Relaxed structures from a DFT study of the etch step (*O)2Si(OH)2 + HF(g) → (*O)SiF(OH)2 + *OH (HF breaking the Si-O back bond, with a neighbouring group of the surface as the proton's relay) on α-quartz SiO2(0001) with 9.7 geminal silanols per nm²

They can include metastable forms and reference structures, such as a clean host or a free molecule. Learned potentials proposed many of the starting structures, and made any amorphous part.

A slab (FH29O84Si35), relaxed in r2SCAN+rVV10 with the first 56 atoms held:
149
Lattice="12.8783 0 0 -6.4392 11.153 0 0 0 25" pbc="T T F"
O 4.898 0.035 6
H 0.004 0.703 6.009
O 0.299 1.628 6
H 8.283 2.296 6.009
O 8.578 3.221 6
H 3.683 3.89 6.009
O 3.978 4.815 6
H -0.916 5.483 6.009
O -0.621 6.408 6
H 7.363 7.076 6.009
O 7.658 8.001 6
H 2.764 8.669 6.009
O 3.058 9.595 6
H -1.836 10.263 6.009
H 6.634 0.006 6.192
H 2.035 1.599 6.192
H 10.314 3.192 6.192
H 5.714 4.786 6.192
H 1.115 6.379 6.192
H -3.484 7.972 6.192
H 4.794 9.565 6.192
O 7.541 0.274 6.441
O 2.942 1.867 6.441
O -1.658 3.46 6.441
O 6.621 5.053 6.441
O 2.022 6.647 6.441
O -2.578 8.24 6.441
O 5.701 9.833 6.441
Si 4.106 0.968 7.098
Si -0.493 2.562 7.098
Si 7.786 4.155 7.098
Si 3.187 5.748 7.098
Si -1.413 7.341 7.098
Si 6.866 8.935 7.098
Si 2.267 10.528 7.098
O 9.677 0.513 7.697
O 5.077 2.107 7.697
O 0.478 3.7 7.697
O 8.757 5.293 7.697
O 4.157 6.887 7.697
O -0.442 8.48 7.697
O -5.042 10.073 7.697
O -0.869 1.538 8.291
O 7.41 3.131 8.291
O 2.81 4.724 8.291
O -1.789 6.317 8.291
O 6.49 7.911 8.291
O 1.891 9.504 8.291
O -2.709 11.097 8.291
Si 10.744 0.739 8.89
Si 6.144 2.333 8.89
Si 1.545 3.926 8.89
Si -3.054 5.519 8.89
Si 5.225 7.113 8.89
Si 0.625 8.706 8.89
Si -3.974 10.299 8.89
O 6.643 0.909 9.455
O 2.002 2.504 9.495
O 10.304 4.112 9.513
O 5.69 5.688 9.479
O 1.096 7.284 9.477
O -3.507 8.879 9.483
O 4.785 10.478 9.493
O 10.062 1.579 10.089
O 5.47 3.158 10.099
O 0.864 4.759 10.095
O 9.134 6.365 10.089
O 4.562 7.953 10.101
O -0.068 9.534 10.086
O -4.651 11.131 10.1
Si 1.733 1.47 10.708
Si 10.028 3.065 10.715
Si 5.424 4.657 10.694
Si 0.824 6.255 10.691
Si -3.772 7.857 10.705
Si 4.519 9.447 10.709
Si -0.107 11.037 10.661
O 4.868 0.131 11.282
O 0.279 1.655 11.39
O 8.57 3.273 11.381
O 3.963 4.849 11.358
O -0.624 6.459 11.374
O 7.677 8.099 11.422
O 3.056 9.651 11.368
O 7.448 0.097 11.808
O 2.867 1.714 11.836
O 6.567 4.904 11.809
O 1.973 6.497 11.801
O -2.615 8.096 11.808
O 5.652 9.694 11.84
O -1.718 3.267 11.854
Si 4.195 1.034 12.44
Si -0.43 2.562 12.525
Si 7.861 4.221 12.484
Si 3.263 5.799 12.463
Si -1.327 7.407 12.48
Si 6.951 9.028 12.533
Si 2.315 10.582 12.461
O 9.789 0.562 12.952
O 5.259 2.132 12.951
O 8.936 5.313 12.986
O 4.352 6.88 12.952
O -0.253 8.497 12.984
O 0.642 3.64 13.057
O -4.893 10.127 13.102
O 3.823 0.135 13.722
O -0.901 1.696 13.815
O 7.397 3.403 13.797
O 2.798 4.986 13.776
O -1.782 6.583 13.792
O 6.464 8.18 13.821
O 1.898 9.758 13.787
Si 10.644 0.91 14.276
Si 6.143 2.492 14.264
Si 1.581 4.062 14.309
Si -3.03 5.676 14.278
Si 5.218 7.255 14.271
Si 0.653 8.849 14.282
Si -3.862 10.45 14.32
O 6.886 1.242 14.977
O 2.375 2.863 15.042
O -2.288 4.435 14.999
O 5.944 6.019 15.015
O 1.402 7.593 14.978
O -3.16 9.159 14.994
H 4.346 9.825 15.044
O 4.698 10.748 15.097
H 6.479 0.377 15.176
O 9.762 1.893 15.235
H 2.043 1.955 15.234
H 10.166 3.569 15.179
H 5.544 5.142 15.182
H 0.994 6.726 15.178
H 3.289 7.896 15.234
O 4.233 8.151 15.226
H -3.584 8.294 15.169
H 8.811 1.685 15.286
H 4.251 3.186 15.263
O 5.209 3.383 15.263
H -0.296 4.782 15.303
O 0.658 4.976 15.305
H 7.968 6.385 15.288
O 8.922 6.579 15.281
H -1.214 9.526 15.31
O -0.263 9.736 15.301
O 1.876 0.291 15.395
H -5.241 11.114 16.026
H 5.665 10.705 16.247
F 6.372 10.653 16.915

A slab (FH29O84Si35), relaxed in r2SCAN+rVV10 with the first 56 atoms held:
149
Lattice="12.8783 0 0 -6.4392 11.153 0 0 0 25" pbc="T T F"
O 4.898 0.035 6
H 0.004 0.703 6.009
O 0.299 1.628 6
H 8.283 2.296 6.009
O 8.578 3.221 6
H 3.683 3.89 6.009
O 3.978 4.815 6
H -0.916 5.483 6.009
O -0.621 6.408 6
H 7.363 7.076 6.009
O 7.658 8.001 6
H 2.764 8.669 6.009
O 3.058 9.595 6
H -1.836 10.263 6.009
H 6.634 0.006 6.192
H 2.035 1.599 6.192
H 10.314 3.192 6.192
H 5.714 4.786 6.192
H 1.115 6.379 6.192
H -3.484 7.972 6.192
H 4.794 9.565 6.192
O 7.541 0.274 6.441
O 2.942 1.867 6.441
O -1.658 3.46 6.441
O 6.621 5.053 6.441
O 2.022 6.647 6.441
O -2.578 8.24 6.441
O 5.701 9.833 6.441
Si 4.106 0.968 7.098
Si -0.493 2.562 7.098
Si 7.786 4.155 7.098
Si 3.187 5.748 7.098
Si -1.413 7.341 7.098
Si 6.866 8.935 7.098
Si 2.267 10.528 7.098
O 9.677 0.513 7.697
O 5.077 2.107 7.697
O 0.478 3.7 7.697
O 8.757 5.293 7.697
O 4.157 6.887 7.697
O -0.442 8.48 7.697
O -5.042 10.073 7.697
O -0.869 1.538 8.291
O 7.41 3.131 8.291
O 2.81 4.724 8.291
O -1.789 6.317 8.291
O 6.49 7.911 8.291
O 1.891 9.504 8.291
O -2.709 11.097 8.291
Si 10.744 0.739 8.89
Si 6.144 2.333 8.89
Si 1.545 3.926 8.89
Si -3.054 5.519 8.89
Si 5.225 7.113 8.89
Si 0.625 8.706 8.89
Si -3.974 10.299 8.89
O 6.62 0.913 9.482
O 2.023 2.508 9.489
O 10.306 4.103 9.484
O 5.695 5.686 9.466
O 1.1 7.287 9.487
O -3.504 8.875 9.475
O 4.747 10.469 9.5
O 10.066 1.578 10.093
O 5.472 3.166 10.099
O 0.868 4.757 10.095
O 9.14 6.352 10.093
O 4.548 7.944 10.101
O -0.053 9.544 10.093
O -4.638 11.136 10.101
Si 1.769 1.478 10.708
Si 10.034 3.071 10.696
Si 5.431 4.667 10.689
Si 0.831 6.25 10.697
Si -3.775 7.848 10.691
Si 4.497 9.435 10.718
Si -0.08 11.038 10.7
O 4.918 0.102 11.392
O 0.316 1.679 11.386
O 8.582 3.288 11.369
O 3.983 4.875 11.37
O -0.63 6.444 11.36
O 7.656 8.061 11.372
O 3.059 9.613 11.437
O 7.513 0.12 11.807
O 2.918 1.72 11.822
O -1.7 3.296 11.815
O 6.584 4.93 11.79
O 1.971 6.483 11.82
O -2.625 8.087 11.802
O 5.657 9.688 11.815
Si 4.214 1.043 12.504
Si -0.405 2.616 12.488
Si 7.879 4.251 12.461
Si 3.274 5.808 12.485
Si -1.33 7.397 12.46
Si 6.955 9.008 12.48
Si 2.334 10.576 12.522
O -0.24 8.487 12.94
O 9.85 0.508 13.03
O 5.284 2.13 13.026
O 0.658 3.716 12.996
O 8.959 5.339 12.961
O 4.343 6.902 12.993
O -4.851 10.101 12.984
O 3.752 0.201 13.804
O -0.858 1.785 13.798
O 7.417 3.444 13.779
O 2.834 4.961 13.789
O -1.769 6.594 13.792
O 6.504 8.183 13.794
O 1.822 9.792 13.846
Si 10.767 0.898 14.309
Si 6.182 2.549 14.313
Si 1.586 4.057 14.281
Si -3.018 5.679 14.268
Si 5.254 7.279 14.282
Si 0.655 8.754 14.263
Si -3.935 10.445 14.277
O 1.505 7.517 14.866
O 2.333 2.805 14.98
O -2.277 4.429 14.973
O 5.999 6.039 15.007
O -3.187 9.174 14.955
O 5.064 10.814 15.048
O 6.95 1.346 15.073
H 1.092 6.674 15.149
H 1.925 1.944 15.195
H 10.195 3.559 15.169
H 5.582 5.178 15.209
H -3.609 8.312 15.155
H -1.351 9.27 15.182
H 4.66 9.94 15.22
O 1.585 0.166 15.308
H 8.887 1.656 15.278
O 9.848 1.828 15.291
H 4.279 3.23 15.278
O 5.23 3.437 15.302
H -0.28 4.779 15.295
O 0.678 4.952 15.307
H 7.978 6.375 15.277
O 8.932 6.573 15.276
H 3.37 7.969 15.254
O 4.322 8.181 15.277
H -5.809 11.128 15.308
O -0.392 9.331 15.389
H 6.586 0.92 15.878
H -0.268 10.308 16.53
F -0.226 11.077 17.122

A slab (FH29O84Si35), relaxed in r2SCAN+rVV10 with the first 56 atoms held:
149
Lattice="12.8783 0 0 -6.4392 11.153 0 0 0 25" pbc="T T F"
O 4.898 0.035 6
H 0.004 0.703 6.009
O 0.299 1.628 6
H 8.283 2.296 6.009
O 8.578 3.221 6
H 3.683 3.89 6.009
O 3.978 4.815 6
H -0.916 5.483 6.009
O -0.621 6.408 6
H 7.363 7.076 6.009
O 7.658 8.001 6
H 2.764 8.669 6.009
O 3.058 9.595 6
H -1.836 10.263 6.009
H 6.634 0.006 6.192
H 2.035 1.599 6.192
H 10.314 3.192 6.192
H 5.714 4.786 6.192
H 1.115 6.379 6.192
H -3.484 7.972 6.192
H 4.794 9.565 6.192
O 7.541 0.274 6.441
O 2.942 1.867 6.441
O -1.658 3.46 6.441
O 6.621 5.053 6.441
O 2.022 6.647 6.441
O -2.578 8.24 6.441
O 5.701 9.833 6.441
Si 4.106 0.968 7.098
Si -0.493 2.562 7.098
Si 7.786 4.155 7.098
Si 3.187 5.748 7.098
Si -1.413 7.341 7.098
Si 6.866 8.935 7.098
Si 2.267 10.528 7.098
O 9.677 0.513 7.697
O 5.077 2.107 7.697
O 0.478 3.7 7.697
O 8.757 5.293 7.697
O 4.157 6.887 7.697
O -0.442 8.48 7.697
O -5.042 10.073 7.697
O -0.869 1.538 8.291
O 7.41 3.131 8.291
O 2.81 4.724 8.291
O -1.789 6.317 8.291
O 6.49 7.911 8.291
O 1.891 9.504 8.291
O -2.709 11.097 8.291
Si 10.744 0.739 8.89
Si 6.144 2.333 8.89
Si 1.545 3.926 8.89
Si -3.054 5.519 8.89
Si 5.225 7.113 8.89
Si 0.625 8.706 8.89
Si -3.974 10.299 8.89
O 6.633 0.912 9.471
O 1.995 2.501 9.495
O 10.309 4.113 9.512
O 5.689 5.69 9.483
O 1.111 7.292 9.486
O -3.481 8.878 9.462
O 4.79 10.481 9.502
O 10.056 1.578 10.084
O 5.463 3.171 10.096
O 0.876 4.767 10.099
O 9.125 6.362 10.082
O 4.558 7.951 10.101
O -0.087 9.532 10.074
O -4.652 11.123 10.102
Si 1.721 1.465 10.705
Si 10.021 3.063 10.707
Si 5.423 4.667 10.705
Si 0.835 6.262 10.7
Si -3.779 7.859 10.678
Si 4.501 9.444 10.709
Si -0.138 11.027 10.663
O 4.83 0.121 11.27
O 7.651 8.132 11.335
O 3.026 9.654 11.339
O 0.26 1.637 11.374
O 8.561 3.27 11.363
O 3.987 4.897 11.407
O -0.623 6.476 11.362
O 7.399 0.068 11.829
O 2.847 1.715 11.84
O 6.576 4.913 11.813
O 1.971 6.504 11.825
O -2.652 8.078 11.812
O -1.731 3.256 11.856
O 5.61 9.672 11.871
Si 4.171 1.021 12.439
Si -0.446 2.538 12.516
Si 7.864 4.212 12.478
Si 3.249 5.815 12.522
Si -1.34 7.416 12.468
Si 6.943 9.005 12.498
Si 2.276 10.549 12.455
O 9.728 0.558 12.937
O 5.252 2.104 12.949
O 8.947 5.292 12.984
O -0.308 8.547 12.958
O 0.631 3.6 13.057
O 4.297 6.91 13.082
O -4.917 10.112 13.083
O 3.791 0.124 13.721
O -0.928 1.657 13.796
O 7.4 3.376 13.779
O 2.77 4.947 13.791
O -1.768 6.567 13.776
O 6.543 8.072 13.752
O 1.902 9.69 13.772
Si 10.601 0.897 14.244
Si 6.152 2.459 14.251
Si 1.564 4.013 14.32
Si -3.004 5.65 14.266
Si 5.313 7.184 14.309
Si 0.62 8.82 14.268
Si -3.881 10.411 14.302
O 6.9 1.218 14.968
O 2.381 2.805 15.021
O -2.258 4.396 14.966
O 6.058 5.916 14.982
O 1.235 7.518 14.955
O -3.17 9.116 14.954
H 4.182 9.83 14.967
O 4.638 10.694 15.026
H 6.51 0.334 15.145
H -3.588 8.25 15.137
O 9.744 1.865 15.236
H 10.178 3.545 15.163
H 5.634 5.05 15.166
H 0.812 6.665 15.152
H 8.787 1.669 15.276
H 2.027 1.919 15.252
H 4.265 3.165 15.25
O 5.224 3.352 15.259
H -0.341 4.664 15.294
O 0.612 4.861 15.34
H 7.998 6.314 15.279
O 8.949 6.524 15.294
H -1.2 9.566 15.315
O -0.253 9.781 15.273
O 1.845 0.214 15.411
O 4.448 8.039 15.405
H -5.246 10.957 16.012
H 5.651 10.426 16.069
H 4.815 8.082 16.294
F 6.329 10.151 16.719

A slab (FH29O84Si35), relaxed in r2SCAN+rVV10 with the first 56 atoms held:
149
Lattice="12.8783 0 0 -6.4392 11.153 0 0 0 25" pbc="T T F"
O 4.898 0.035 6
H 0.004 0.703 6.009
O 0.299 1.628 6
H 8.283 2.296 6.009
O 8.578 3.221 6
H 3.683 3.89 6.009
O 3.978 4.815 6
H -0.916 5.483 6.009
O -0.621 6.408 6
H 7.363 7.076 6.009
O 7.658 8.001 6
H 2.764 8.669 6.009
O 3.058 9.595 6
H -1.836 10.263 6.009
H 6.634 0.006 6.192
H 2.035 1.599 6.192
H 10.314 3.192 6.192
H 5.714 4.786 6.192
H 1.115 6.379 6.192
H -3.484 7.972 6.192
H 4.794 9.565 6.192
O 7.541 0.274 6.441
O 2.942 1.867 6.441
O -1.658 3.46 6.441
O 6.621 5.053 6.441
O 2.022 6.647 6.441
O -2.578 8.24 6.441
O 5.701 9.833 6.441
Si 4.106 0.968 7.098
Si -0.493 2.562 7.098
Si 7.786 4.155 7.098
Si 3.187 5.748 7.098
Si -1.413 7.341 7.098
Si 6.866 8.935 7.098
Si 2.267 10.528 7.098
O 9.677 0.513 7.697
O 5.077 2.107 7.697
O 0.478 3.7 7.697
O 8.757 5.293 7.697
O 4.157 6.887 7.697
O -0.442 8.48 7.697
O -5.042 10.073 7.697
O -0.869 1.538 8.291
O 7.41 3.131 8.291
O 2.81 4.724 8.291
O -1.789 6.317 8.291
O 6.49 7.911 8.291
O 1.891 9.504 8.291
O -2.709 11.097 8.291
Si 10.744 0.739 8.89
Si 6.144 2.333 8.89
Si 1.545 3.926 8.89
Si -3.054 5.519 8.89
Si 5.225 7.113 8.89
Si 0.625 8.706 8.89
Si -3.974 10.299 8.89
O 6.627 0.917 9.489
O 2.014 2.504 9.483
O 10.292 4.098 9.487
O 5.695 5.693 9.485
O 1.097 7.286 9.486
O -3.497 8.881 9.488
O 4.79 10.474 9.477
O 10.063 1.57 10.097
O 5.459 3.169 10.089
O 0.868 4.762 10.096
O 9.143 6.353 10.093
O 4.551 7.953 10.096
O -0.048 9.544 10.098
O -4.667 11.128 10.088
Si 1.723 1.469 10.689
Si 10.014 3.065 10.699
Si 5.421 4.661 10.698
Si 0.828 6.256 10.7
Si -3.778 7.846 10.696
Si 4.521 9.45 10.697
Si -0.086 11.039 10.703
O 0.264 1.679 11.347
O 4.895 0.105 11.364
O 8.558 3.268 11.367
O 3.967 4.876 11.369
O -0.624 6.467 11.376
O 7.646 8.053 11.364
O 3.072 9.682 11.37
O 7.488 0.117 11.833
O 2.85 1.69 11.824
O -1.73 3.302 11.827
O 6.561 4.894 11.819
O 1.967 6.497 11.823
O -2.643 8.073 11.825
O 5.663 9.689 11.817
Si 4.171 1.04 12.469
Si -0.427 2.613 12.474
Si 7.852 4.2 12.486
Si 3.263 5.808 12.488
Si -1.349 7.388 12.49
Si 6.955 8.995 12.483
Si 2.353 10.594 12.496
O 5.199 2.182 12.95
O 0.652 3.704 12.969
O 8.925 5.288 12.996
O 4.332 6.897 13.005
O -0.302 8.497 13.016
O -4.832 10.07 12.989
O 9.837 0.532 13.054
O 3.765 0.194 13.79
O -0.853 1.778 13.788
O 7.394 3.365 13.791
O 2.806 4.964 13.789
O -1.787 6.542 13.794
O 6.503 8.162 13.791
O 1.905 9.705 13.769
Si 10.806 0.857 14.317
Si 6.109 2.502 14.256
Si 1.561 4.051 14.266
Si -3.04 5.643 14.288
Si 5.262 7.252 14.287
Si 0.68 8.787 14.265
Si -3.917 10.431 14.279
O 1.411 7.522 14.945
H 6.282 0.352 15.045
O 6.741 1.202 14.966
O 2.303 2.803 14.977
O -2.298 4.395 15
O 6.014 6.004 14.987
O -3.169 9.183 14.993
O 5.129 10.738 14.962
H 0.995 6.657 15.147
H 1.902 1.933 15.17
H 10.176 3.533 15.221
H 5.598 5.136 15.176
H -3.591 8.321 15.181
H 4.703 9.89 15.201
O 1.595 0.168 15.291
H 4.26 3.232 15.279
O 5.212 3.433 15.26
H -0.321 4.745 15.276
O 0.633 4.941 15.28
H 7.968 6.364 15.286
O 8.924 6.553 15.294
H 3.402 7.954 15.328
O 4.355 8.143 15.316
H -5.797 11.114 15.287
O 9.974 1.756 15.397
H -1.139 9.463 15.416
O -0.188 9.668 15.364
H 9.176 1.351 15.766
H 1.131 10.396 16.451
F 2.001 10.655 16.683

A slab (FH29O84Si35), relaxed in r2SCAN+rVV10 with the first 56 atoms held:
149
Lattice="12.8783 0 0 -6.4392 11.153 0 0 0 25" pbc="T T F"
O 4.898 0.035 6
H 0.004 0.703 6.009
O 0.299 1.628 6
H 8.283 2.296 6.009
O 8.578 3.221 6
H 3.683 3.89 6.009
O 3.978 4.815 6
H -0.916 5.483 6.009
O -0.621 6.408 6
H 7.363 7.076 6.009
O 7.658 8.001 6
H 2.764 8.669 6.009
O 3.058 9.595 6
H -1.836 10.263 6.009
H 6.634 0.006 6.192
H 2.035 1.599 6.192
H 10.314 3.192 6.192
H 5.714 4.786 6.192
H 1.115 6.379 6.192
H -3.484 7.972 6.192
H 4.794 9.565 6.192
O 7.541 0.274 6.441
O 2.942 1.867 6.441
O -1.658 3.46 6.441
O 6.621 5.053 6.441
O 2.022 6.647 6.441
O -2.578 8.24 6.441
O 5.701 9.833 6.441
Si 4.106 0.968 7.098
Si -0.493 2.562 7.098
Si 7.786 4.155 7.098
Si 3.187 5.748 7.098
Si -1.413 7.341 7.098
Si 6.866 8.935 7.098
Si 2.267 10.528 7.098
O 9.677 0.513 7.697
O 5.077 2.107 7.697
O 0.478 3.7 7.697
O 8.757 5.293 7.697
O 4.157 6.887 7.697
O -0.442 8.48 7.697
O -5.042 10.073 7.697
O -0.869 1.538 8.291
O 7.41 3.131 8.291
O 2.81 4.724 8.291
O -1.789 6.317 8.291
O 6.49 7.911 8.291
O 1.891 9.504 8.291
O -2.709 11.097 8.291
Si 10.744 0.739 8.89
Si 6.144 2.333 8.89
Si 1.545 3.926 8.89
Si -3.054 5.519 8.89
Si 5.225 7.113 8.89
Si 0.625 8.706 8.89
Si -3.974 10.299 8.89
O 6.628 0.91 9.471
O 2.038 2.529 9.536
O 10.297 4.106 9.499
O 5.702 5.697 9.491
O 1.116 7.29 9.477
O -3.489 8.886 9.487
O 4.787 10.47 9.472
O 10.056 1.579 10.089
O 5.475 3.164 10.101
O 0.847 4.769 10.08
O 9.142 6.373 10.095
O 4.492 7.935 10.065
O -0.061 9.537 10.094
O -4.658 11.142 10.083
Si 1.739 1.464 10.724
Si 10.015 3.068 10.705
Si 5.424 4.66 10.697
Si 0.825 6.26 10.683
Si -3.779 7.87 10.711
Si 4.441 9.43 10.66
Si -0.116 11.037 10.68
O 4.858 0.115 11.311
O 0.264 1.687 11.343
O 2.964 9.694 11.259
O 8.562 3.297 11.375
O 3.961 4.852 11.356
O -0.622 6.503 11.352
O 7.658 8.141 11.388
O 7.417 0.126 11.847
O -1.737 3.292 11.843
O 6.554 4.906 11.828
O 1.956 6.474 11.82
O -2.634 8.094 11.835
O 5.511 9.602 11.841
O 2.837 1.645 11.909
Si 2.323 10.609 12.428
Si 4.172 0.964 12.498
Si -0.439 2.584 12.483
Si 7.848 4.219 12.494
Si 3.257 5.789 12.469
Si -1.322 7.425 12.479
Si 6.874 9.036 12.493
O 9.813 0.572 12.916
O 5.198 2.114 13.02
O 0.624 3.684 13
O 8.899 5.309 13.045
O 4.322 6.88 12.974
O -0.268 8.519 13.025
O -5.063 10.253 12.952
O 1.967 9.72 13.731
O 3.909 0.016 13.774
O -0.866 1.722 13.779
O 7.377 3.351 13.776
O 2.813 4.932 13.775
O -1.745 6.547 13.768
O 6.477 8.148 13.791
H -5.259 10.642 13.824
Si 10.715 0.865 14.242
Si 6.183 2.39 14.271
Si 1.537 4.073 14.269
Si -3.028 5.714 14.293
Si 5.234 7.24 14.267
Si 0.747 8.809 14.258
O 5.988 5.968 14.944
O 1.485 7.509 14.878
O 6.967 1.155 14.955
O 2.165 2.768 15.032
O 4.882 10.727 14.961
O -2.342 4.476 15.076
H 1.039 6.668 15.107
H 4.466 9.866 15.133
H 6.601 0.275 15.187
H 8.875 1.625 15.24
O 9.823 1.844 15.211
H 3.119 2.85 15.193
H 10.159 3.575 15.167
H 5.531 5.157 15.205
Si -3.092 10.802 15.235
H -0.333 4.803 15.275
O 0.626 4.977 15.279
H 8.042 6.602 15.256
O -3.876 6.737 15.251
H 3.332 7.844 15.256
O 4.282 8.06 15.309
O 1.79 0.033 15.446
H 1.613 0.991 15.42
O 5.241 3.178 15.386
H -3.293 8.475 15.445
O -0.035 9.687 15.392
O -2.76 9.276 15.621
H -0.924 9.37 15.64
F 4.229 0.52 16.241
H 5.362 2.861 16.287

A slab (FH29O84Si35), relaxed in r2SCAN+rVV10 with the first 56 atoms held:
149
Lattice="12.8783 0 0 -6.4392 11.153 0 0 0 25" pbc="T T F"
O 4.898 0.035 6
H 0.004 0.703 6.009
O 0.299 1.628 6
H 8.283 2.296 6.009
O 8.578 3.221 6
H 3.683 3.89 6.009
O 3.978 4.815 6
H -0.916 5.483 6.009
O -0.621 6.408 6
H 7.363 7.076 6.009
O 7.658 8.001 6
H 2.764 8.669 6.009
O 3.058 9.595 6
H -1.836 10.263 6.009
H 6.634 0.006 6.192
H 2.035 1.599 6.192
H 10.314 3.192 6.192
H 5.714 4.786 6.192
H 1.115 6.379 6.192
H -3.484 7.972 6.192
H 4.794 9.565 6.192
O 7.541 0.274 6.441
O 2.942 1.867 6.441
O -1.658 3.46 6.441
O 6.621 5.053 6.441
O 2.022 6.647 6.441
O -2.578 8.24 6.441
O 5.701 9.833 6.441
Si 4.106 0.968 7.098
Si -0.493 2.562 7.098
Si 7.786 4.155 7.098
Si 3.187 5.748 7.098
Si -1.413 7.341 7.098
Si 6.866 8.935 7.098
Si 2.267 10.528 7.098
O 9.677 0.513 7.697
O 5.077 2.107 7.697
O 0.478 3.7 7.697
O 8.757 5.293 7.697
O 4.157 6.887 7.697
O -0.442 8.48 7.697
O -5.042 10.073 7.697
O -0.869 1.538 8.291
O 7.41 3.131 8.291
O 2.81 4.724 8.291
O -1.789 6.317 8.291
O 6.49 7.911 8.291
O 1.891 9.504 8.291
O -2.709 11.097 8.291
Si 10.744 0.739 8.89
Si 6.144 2.333 8.89
Si 1.545 3.926 8.89
Si -3.054 5.519 8.89
Si 5.225 7.113 8.89
Si 0.625 8.706 8.89
Si -3.974 10.299 8.89
O 6.629 0.91 9.471
O 2.028 2.523 9.523
O 10.298 4.103 9.489
O 5.705 5.7 9.497
O 1.11 7.289 9.483
O -3.496 8.887 9.493
O 4.779 10.468 9.475
O 10.062 1.576 10.09
O 5.475 3.164 10.099
O 0.86 4.766 10.089
O 9.146 6.373 10.096
O 4.484 7.933 10.062
O -0.053 9.539 10.095
O -4.654 11.143 10.087
Si 1.77 1.472 10.717
Si 10.024 3.068 10.698
Si 5.433 4.659 10.703
Si 0.844 6.26 10.699
Si -3.761 7.867 10.719
Si 4.424 9.424 10.657
Si -0.106 11.038 10.685
O 4.868 0.102 11.317
O 2.958 9.681 11.276
O 0.314 1.635 11.419
O 8.581 3.289 11.38
O 3.975 4.844 11.369
O -0.599 6.49 11.383
O 7.686 8.136 11.422
O 7.435 0.134 11.843
O -1.699 3.291 11.809
O 6.571 4.897 11.825
O 1.99 6.477 11.817
O -2.607 8.093 11.829
O 5.508 9.594 11.83
O 2.872 1.653 11.886
Si 2.325 10.605 12.446
Si 4.18 0.939 12.514
Si -0.42 2.608 12.496
Si 7.863 4.211 12.5
Si 3.277 5.78 12.49
Si -1.307 7.421 12.499
Si 6.855 9.021 12.495
H -5.582 11.146 12.78
O 9.843 0.548 12.926
O 0.641 3.707 13.001
O 8.919 5.308 13.029
O 4.359 6.856 12.999
O -0.253 8.516 13.039
O -5.176 10.303 13.013
O 5.214 2.045 13.074
O -2.642 11.107 13.722
O -0.859 1.739 13.785
O 7.404 3.344 13.779
O 2.823 4.929 13.788
O -1.755 6.559 13.79
O 6.506 8.138 13.798
O 1.958 9.737 13.757
Si 10.736 0.856 14.253
Si 6.183 2.432 14.315
Si 1.567 4.049 14.289
Si -3.024 5.694 14.297
Si 5.272 7.218 14.294
Si 0.745 8.812 14.287
O 1.509 7.514 14.884
O 4.984 10.726 14.934
O 6.978 1.199 15.001
O 2.285 2.781 14.994
O -2.31 4.44 15.032
O 6.04 5.976 14.989
H 1.071 6.675 15.133
H 4.564 9.869 15.139
H -5.428 10.871 15.112
O 9.832 1.788 15.245
H 10.163 3.563 15.183
H 5.637 5.115 15.212
Si -3.176 10.772 15.202
H 6.577 0.36 15.294
H 8.878 1.583 15.267
H 1.821 1.99 15.319
O 5.307 3.35 15.347
H -0.3 4.78 15.3
O 0.658 4.952 15.306
H 8.026 6.491 15.303
O 8.982 6.666 15.281
H 3.378 7.866 15.278
O 4.329 8.081 15.311
H 4.369 3.119 15.43
O -0.055 9.667 15.419
H -3.354 8.434 15.451
O 1.764 0.133 15.556
O -2.82 9.242 15.569
H -0.949 9.354 15.649
F 4.175 0.492 16.167
